Relaxed structures: Fm-3m Pt(110) on P4/mbm Nb3Si2(110)

6 cells of Pt(110) on 2 of Nb3Si2(110), with [1-1-1] along [001]; the film is strained by +2.6% and −1.4% in the plane and −0.4% along its normal. The learned potential PET-MAD placed the film on the substrate, for up to three pairs of terminations. DFT then relaxed up to 6 Å on each side of the interface, with the rest of the substrate held and the rest of the film rigid, and the same atoms of each slab alone.

The interface (Nb36Pt54Si24), relaxed in r2SCAN+rVV10:
114
Lattice="6.9948 0 0 0 9.5031 0 0 0 38.4" pbc="T T F"
Si 3.496 5.939 6.673
Si 6.994 5.939 6.673
Si 0 8.319 6.673
Si 3.498 8.319 6.673
Nb 1.749 0.672 7.067
Nb 5.246 0.672 7.067
Nb 1.748 4.081 7.066
Nb 5.245 4.081 7.066
Si 0 2.375 7.886
Si 3.497 2.375 7.886
Nb 1.749 7.127 8.379
Nb 5.246 7.127 8.379
Nb 0 0.001 9.148
Nb 3.497 0.001 9.148
Nb 3.495 4.751 9.147
Nb 6.993 4.751 9.147
Nb 1.748 2.379 9.927
Nb 5.246 2.379 9.927
Si 3.497 7.128 10.313
Si 6.994 7.128 10.313
Si 0 1.167 11.517
Si 3.497 1.167 11.517
Si 0 3.585 11.517
Si 3.497 3.585 11.517
Nb 1.749 5.495 11.517
Nb 5.246 5.495 11.517
Nb 1.749 8.759 11.517
Nb 5.246 8.759 11.517
Si 0 7.127 12.726
Si 3.497 7.127 12.726
Nb 1.749 2.376 13.149
Nb 5.246 2.376 13.149
Nb 0 0 13.893
Nb 3.497 0 13.893
Nb 0 4.752 13.893
Nb 3.497 4.752 13.893
Nb 1.766 7.126 14.637
Nb 5.229 7.109 14.642
Si 6.994 2.376 15.025
Si 3.499 2.378 15.084
Nb 5.245 0.72 16.214
Nb 1.767 0.751 16.213
Nb 1.746 4.005 16.223
Nb 5.228 4.017 16.209
Si 0.014 8.32 16.226
Si 0.016 5.924 16.254
Si 3.485 8.332 16.339
Si 3.486 5.904 16.386
Si 6.967 2.363 17.36
Si 3.54 2.386 17.545
Nb 5.288 7.168 17.87
Nb 1.72 7.125 17.968
Nb 0.206 9.438 18.539
Nb 6.753 4.773 18.568
Nb 3.523 0.058 18.754
Nb 3.662 4.645 18.884
Nb 1.569 2.733 19.198
Nb 5.486 2.034 19.355
Si 6.713 7.011 20.106
Pt 3.723 7.016 20.201
Pt 1.477 5.445 20.449
Si 1.872 8.389 20.351
Pt 5.476 9.009 20.573
Pt 0.806 0.955 20.94
Pt 3.427 2.563 20.909
Pt 5.698 4.172 20.888
Pt 3.192 0.016 22.05
Pt 5.612 1.698 22.238
Pt 1.038 3.336 22.157
Pt 3.384 4.904 22.227
Pt 5.53 6.53 22.165
Pt 0.803 7.901 22.286
Pt 3.335 2.479 23.627
Pt 5.724 4.108 23.621
Pt 1.02 5.622 23.61
Pt 3.239 7.251 23.585
Pt 5.514 8.868 23.611
Pt 0.936 0.915 23.652
Pt 3.256 0.119 24.96
Pt 5.634 1.719 25.013
Pt 1.028 3.289 24.99
Pt 3.363 4.887 24.992
Pt 5.645 6.48 24.963
Pt 0.945 8.031 24.998
Pt 0.984 0.918 26.394
Pt 3.316 2.502 26.394
Pt 5.648 4.086 26.394
Pt 0.984 5.67 26.394
Pt 3.316 7.254 26.394
Pt 5.648 8.837 26.394
Pt 3.318 0.126 27.748
Pt 5.649 1.71 27.748
Pt 0.986 3.294 27.748
Pt 3.318 4.878 27.748
Pt 5.649 6.462 27.748
Pt 0.986 8.045 27.748
Pt 0.99 0.918 29.124
Pt 3.321 2.502 29.124
Pt 5.653 4.086 29.124
Pt 0.99 5.67 29.124
Pt 3.321 7.254 29.124
Pt 5.653 8.837 29.124
Pt 3.325 0.124 30.616
Pt 5.656 1.708 30.616
Pt 0.993 3.292 30.616
Pt 3.325 4.876 30.616
Pt 5.656 6.46 30.616
Pt 0.993 8.044 30.616
Pt 0.994 0.917 31.787
Pt 3.325 2.501 31.787
Pt 5.657 4.084 31.787
Pt 0.994 5.668 31.787
Pt 3.325 7.252 31.787
Pt 5.657 8.836 31.787

The strained slab of Fm-3m Pt(110) alone (Pt54), relaxed in r2SCAN+rVV10:
54
Lattice="6.9948 0 0 0 9.5031 0 0 0 24" pbc="T T F"
Pt 1.044 0.873 6.638
Pt 3.385 2.457 6.638
Pt 5.724 4.04 6.638
Pt 1.059 5.624 6.639
Pt 3.381 7.209 6.639
Pt 5.705 8.793 6.639
Pt 3.363 0.081 7.766
Pt 5.7 1.665 7.766
Pt 1.045 3.248 7.766
Pt 3.38 4.832 7.765
Pt 5.706 6.416 7.766
Pt 1.034 8 7.766
Pt 1.006 0.872 9.296
Pt 3.341 2.455 9.296
Pt 5.676 4.039 9.296
Pt 1.011 5.623 9.296
Pt 3.339 7.207 9.296
Pt 5.668 8.791 9.296
Pt 3.329 0.08 10.61
Pt 5.662 1.664 10.61
Pt 1 3.248 10.61
Pt 3.332 4.831 10.61
Pt 5.662 6.415 10.611
Pt 0.997 8 10.611
Pt 1 0.873 12.008
Pt 3.332 2.457 12.008
Pt 5.663 4.041 12.008
Pt 1 5.625 12.008
Pt 3.332 7.209 12.008
Pt 5.663 8.792 12.008
Pt 3.334 0.081 13.362
Pt 5.665 1.665 13.362
Pt 1.002 3.249 13.362
Pt 3.334 4.833 13.362
Pt 5.665 6.417 13.362
Pt 1.002 8 13.362
Pt 1.006 0.873 14.738
Pt 3.337 2.457 14.738
Pt 5.669 4.041 14.738
Pt 1.006 5.625 14.738
Pt 3.337 7.209 14.738
Pt 5.669 8.792 14.738
Pt 3.341 0.079 16.231
Pt 5.672 1.663 16.231
Pt 1.009 3.247 16.231
Pt 3.341 4.831 16.231
Pt 5.672 6.415 16.231
Pt 1.009 7.999 16.231
Pt 1.009 0.872 17.402
Pt 3.341 2.455 17.402
Pt 5.673 4.039 17.402
Pt 1.009 5.623 17.402
Pt 3.341 7.207 17.402
Pt 5.673 8.791 17.402

The interface (Nb36Pt54Si24), relaxed in r2SCAN+rVV10:
114
Lattice="6.9948 0 0 0 9.5031 0 0 0 40.32" pbc="T T F"
Si 0 6.14 7.154
Si 3.497 6.14 7.154
Nb 1.75 4.236 7.368
Nb 5.247 4.236 7.368
Si 0 2.38 8.126
Si 3.498 2.38 8.126
Nb 1.749 7.166 8.801
Nb 5.247 7.166 8.801
Nb 0.002 0.028 9.374
Nb 3.5 0.028 9.374
Nb 3.496 4.78 9.477
Nb 6.993 4.78 9.477
Nb 1.749 2.35 10.156
Nb 5.247 2.35 10.156
Si -0.001 7.174 10.621
Si 3.497 7.174 10.621
Si 0.001 1.168 11.759
Si 3.498 1.168 11.759
Si 0 3.56 11.789
Si 3.498 3.56 11.789
Nb 1.75 5.499 11.832
Nb 5.247 5.499 11.832
Nb 1.75 8.775 11.83
Nb 5.248 8.775 11.83
Si 0 7.127 12.99
Si 3.497 7.127 12.99
Nb 1.749 2.376 13.412
Nb 5.246 2.376 13.412
Nb 0 0 14.156
Nb 3.497 0 14.156
Nb 0 4.752 14.156
Nb 3.497 4.752 14.156
Nb 1.749 7.127 14.9
Nb 5.246 7.127 14.9
Si 0 2.376 15.323
Si 3.497 2.376 15.323
Nb 1.747 0.727 16.476
Nb 5.245 0.745 16.47
Nb 1.753 4.015 16.5
Nb 5.25 4.003 16.529
Si 0.002 8.324 16.544
Si 3.491 8.32 16.534
Si 3.501 5.919 16.571
Si 6.993 5.921 16.57
Si 0.055 2.375 17.701
Si 3.458 2.372 17.703
Nb 1.747 7.122 18.192
Nb 5.24 7.175 18.234
Nb 6.832 0.027 18.88
Nb 3.614 9.502 18.855
Nb 0.003 4.733 18.995
Nb 3.52 4.73 18.995
Nb 5.266 2.373 19.442
Nb 1.766 2.267 19.625
Si 3.535 7.163 20.237
Si 6.944 7.174 20.218
Pt 1.71 8.862 20.611
Nb 1.743 5.267 21.141
Pt 3.878 0.967 21.295
Pt 6.678 0.964 21.402
Si 3.659 3.409 21.362
Si 6.922 3.367 21.371
Nb 5.279 5.5 21.382
Pt 1.844 2.486 22.444
Pt 3.052 7.46 22.518
Pt 0.335 6.983 22.566
Pt 5.344 8.7 22.836
Pt 5.275 2.888 22.997
Pt 3.236 4.954 23.327
Pt 1.119 9.305 23.515
Pt 0.436 4.475 23.638
Pt 3.546 0.953 23.925
Pt 5.426 6.12 24.199
Pt 1.213 2.032 25.026
Pt 1.495 6.688 25
Pt 5.992 0.446 25.106
Pt 3.832 8.113 25.12
Pt 3.696 3.345 25.22
Pt 1.348 4.348 26.336
Pt 1.411 9.061 26.326
Pt 6.065 2.829 26.356
Pt 3.854 5.764 26.366
Pt 6.208 7.395 26.392
Pt 3.753 1.048 26.533
Pt 6.128 0.31 27.821
Pt 1.465 1.894 27.821
Pt 3.796 3.477 27.821
Pt 6.128 5.061 27.821
Pt 1.465 6.645 27.821
Pt 3.796 8.229 27.821
Pt 3.798 1.101 29.175
Pt 6.13 2.685 29.175
Pt 1.467 4.269 29.175
Pt 3.798 5.853 29.175
Pt 6.13 7.437 29.175
Pt 1.467 9.021 29.175
Pt 6.133 0.31 30.551
Pt 1.47 1.894 30.551
Pt 3.802 3.477 30.551
Pt 6.133 5.061 30.551
Pt 1.47 6.645 30.551
Pt 3.802 8.229 30.551
Pt 3.805 1.1 32.043
Pt 6.137 2.684 32.043
Pt 1.473 4.268 32.043
Pt 3.805 5.851 32.043
Pt 6.137 7.435 32.043
Pt 1.473 9.019 32.043
Pt 6.137 0.308 33.214
Pt 1.474 1.892 33.214
Pt 3.806 3.476 33.214
Pt 6.137 5.06 33.214
Pt 1.474 6.644 33.214
Pt 3.806 8.227 33.214

The interface (Nb36Pt54Si24), relaxed in r2SCAN+rVV10:
114
Lattice="6.9948 0 0 0 9.5031 0 0 0 40.32" pbc="T T F"
Si 3.488 7.126 7.301
Si 6.985 7.126 7.301
Nb 1.752 2.376 7.888
Nb 5.249 2.376 7.888
Nb 3.495 0.04 8.388
Nb 6.993 0.04 8.388
Nb 0.003 4.71 8.391
Nb 3.5 4.71 8.391
Nb 1.748 7.131 9.252
Nb 5.245 7.131 9.252
Si 0.002 2.374 9.641
Si 3.499 2.374 9.641
Nb 1.749 0.753 10.835
Nb 5.247 0.753 10.835
Nb 1.751 4.001 10.836
Nb 5.249 4.001 10.836
Si 0.001 5.907 10.776
Si 3.498 5.907 10.776
Si 0 8.349 10.777
Si 3.497 8.349 10.777
Si 0 2.376 12.009
Si 3.497 2.376 12.009
Nb 1.748 7.128 12.436
Nb 5.246 7.128 12.436
Nb 0 0 13.159
Nb 3.497 0 13.159
Nb 0 4.752 13.159
Nb 3.497 4.752 13.159
Nb 1.749 2.376 13.903
Nb 5.246 2.376 13.903
Si 0 7.127 14.326
Si 3.497 7.127 14.326
Si 0 1.167 15.535
Si 3.497 1.167 15.535
Si 0 3.585 15.535
Si 3.497 3.585 15.535
Nb 1.749 5.495 15.535
Nb 5.246 5.495 15.535
Nb 1.749 8.759 15.535
Nb 5.246 8.759 15.535
Si 3.513 7.131 16.746
Si 6.98 7.129 16.743
Nb 1.744 2.359 17.153
Nb 5.251 2.367 17.157
Nb 0.02 0.008 17.938
Nb 3.446 0.015 17.919
Nb 3.536 4.736 17.899
Nb 6.971 4.744 17.926
Nb 1.736 7.15 18.593
Nb 5.258 7.148 18.685
Si 3.503 2.366 19.111
Si 6.991 2.369 19.106
Nb 1.795 4.002 19.988
Nb 5.221 0.747 20.075
Si 3.519 5.907 20.22
Nb 1.728 0.836 20.336
Nb 5.273 3.878 20.342
Si 0.034 5.863 20.339
Si 3.521 8.362 20.297
Si 6.914 8.348 20.376
Pt 1.726 7.247 21.423
Pt 5.263 6.482 21.714
Pt 0.827 3.338 22.198
Pt 3.585 0.15 22.26
Pt 5.645 1.945 22.262
Pt 3.093 4.844 22.261
Pt 6.274 8.805 22.57
Pt 1.201 0.962 23.308
Pt 5.527 4.302 23.472
Pt 0.795 5.804 23.474
Pt 3.357 2.577 23.563
Pt 3.319 7.334 23.592
Pt 5.641 6.684 24.777
Pt 0.954 8.197 24.759
Pt 3.386 0.207 24.911
Pt 5.709 1.811 24.899
Pt 0.979 3.392 24.908
Pt 3.261 4.997 24.946
Pt 0.973 1.005 26.216
Pt 5.638 4.234 26.248
Pt 0.939 5.834 26.234
Pt 5.67 8.954 26.179
Pt 3.31 2.599 26.285
Pt 3.325 7.376 26.279
Pt 3.3 0.245 27.65
Pt 5.632 1.829 27.65
Pt 0.968 3.413 27.65
Pt 3.3 4.997 27.65
Pt 5.632 6.581 27.65
Pt 0.968 8.165 27.65
Pt 0.97 1.037 29.004
Pt 3.302 2.621 29.004
Pt 5.634 4.205 29.004
Pt 0.97 5.789 29.004
Pt 3.302 7.373 29.004
Pt 5.634 8.956 29.004
Pt 3.305 0.245 30.38
Pt 5.637 1.829 30.38
Pt 0.974 3.413 30.38
Pt 3.305 4.997 30.38
Pt 5.637 6.581 30.38
Pt 0.974 8.165 30.38
Pt 0.977 1.036 31.872
Pt 3.309 2.619 31.872
Pt 5.641 4.203 31.872
Pt 0.977 5.787 31.872
Pt 3.309 7.371 31.872
Pt 5.641 8.955 31.872
Pt 3.309 0.244 33.043
Pt 5.641 1.828 33.043
Pt 0.978 3.412 33.043
Pt 3.309 4.995 33.043
Pt 5.641 6.579 33.043
Pt 0.978 8.163 33.043
